Relaxed point defects in Al3V3O8 (R3m)

Each is one defect in a periodic cell, named by the atoms that it adds and removes. Nearby atoms may have rearranged, and its site needn't be the most stable one. Unless it was free, the lattice is the bulk crystal's, which may come from another functional.

One O vacancy (Al24O63V24, net moment 0.6 μB), relaxed in r2SCAN:
111
Lattice="5.5952 9.7796 -0.046 -11.267 0.0442 0.046 5.5814 3.2224 9.8396" pbc="T T T"
Al 5.589 9.776 -0.032
Al -0.036 3.25 0.581
Al -5.659 3.282 0.606
Al 2.771 8.149 0.559
Al -2.876 8.167 0.581
O -5.641 1.581 1.14
O -0.007 1.559 1.13
O -7.123 4.148 1.14
O -1.485 4.13 1.124
O 1.447 4.11 1.13
O 2.793 6.446 1.095
O -2.837 6.472 1.124
O -4.325 9.038 1.13
O -1.389 9.022 1.13
O 1.307 9.019 1.095
O 4.242 8.998 1.124
O -2.796 1.641 1.24
O -4.181 4.135 1.158
O -5.649 6.582 1.24
O 0.005 6.552 1.235
O -8.47 1.659 1.334
V 4.19 5.695 2.446
V 1.355 10.604 2.446
V -2.839 3.27 2.479
V 2.775 3.305 2.46
V -4.259 5.73 2.479
V -1.44 5.718 2.474
V 1.409 5.667 2.458
V -0.059 8.21 2.458
V 5.597 8.192 2.466
V 6.86 10.51 2.511
V -1.422 10.575 2.46
V 4.221 10.575 2.466
O -2.862 4.897 3.725
O 2.779 4.883 3.728
O 1.307 7.304 3.745
O -0.054 9.789 3.728
O -7.125 2.435 3.789
O -4.198 2.423 3.843
O -1.489 2.426 3.805
O 1.44 2.412 3.807
O -5.672 4.977 3.843
O -0.026 4.952 3.815
O -4.316 7.321 3.805
O -1.397 7.325 3.815
O 4.234 7.297 3.794
O 2.764 9.842 3.794
O -2.863 9.865 3.807
Al -5.653 3.286 4.431
Al -0.016 3.263 4.415
Al -2.854 8.179 4.415
Al 2.779 8.154 4.384
Al -2.832 1.638 4.941
Al -0.038 6.527 4.909
Al -5.67 6.552 4.941
Al -8.468 1.66 4.953
Al 5.563 9.761 5.258
Al -2.879 4.887 5.491
Al 2.76 4.87 5.491
Al -0.074 9.779 5.491
O 2.789 3.174 6.032
O 1.304 5.74 6.036
O -0.049 8.083 6.036
O 5.587 8.082 5.982
O 4.121 10.622 5.982
O 7.034 10.61 5.993
O -1.529 10.652 6.032
O -2.849 3.198 6.062
O -1.398 5.742 6.063
O 4.239 5.724 6.054
O -4.327 5.758 6.062
O 1.405 10.633 6.054
O -5.638 3.294 6.217
O -0.001 3.277 6.198
O -2.835 8.184 6.198
O 2.792 8.161 6.169
V 8.354 9.811 7.346
V 7.002 12.153 7.346
V 9.76 12.184 7.348
V -0.071 4.942 7.405
V 5.573 4.917 7.386
V -1.428 7.291 7.405
V 1.329 7.317 7.395
V 4.222 7.291 7.372
V 6.954 7.303 7.363
V 2.753 9.835 7.372
V 1.373 12.192 7.386
V 4.13 12.194 7.363
O 8.36 11.376 8.633
O -4.341 4.043 8.723
O 1.293 4.02 8.675
O 4.23 4.017 8.727
O -0.067 6.51 8.683
O 5.567 6.49 8.659
O 2.767 6.565 8.722
O -1.544 8.934 8.675
O 1.397 8.937 8.722
O 4.095 8.913 8.667
O 7.027 8.91 8.704
O 2.732 11.399 8.659
O -0.078 11.478 8.727
O 5.558 11.455 8.704
O -1.414 4.04 8.759
O -2.88 6.579 8.759
Al 2.768 4.87 9.306
Al -0.07 9.786 9.306
Al 5.568 9.764 9.288
Al -2.874 4.89 9.376
Al -0.047 3.247 9.847
Al 2.746 8.135 9.835
Al -2.883 8.159 9.847
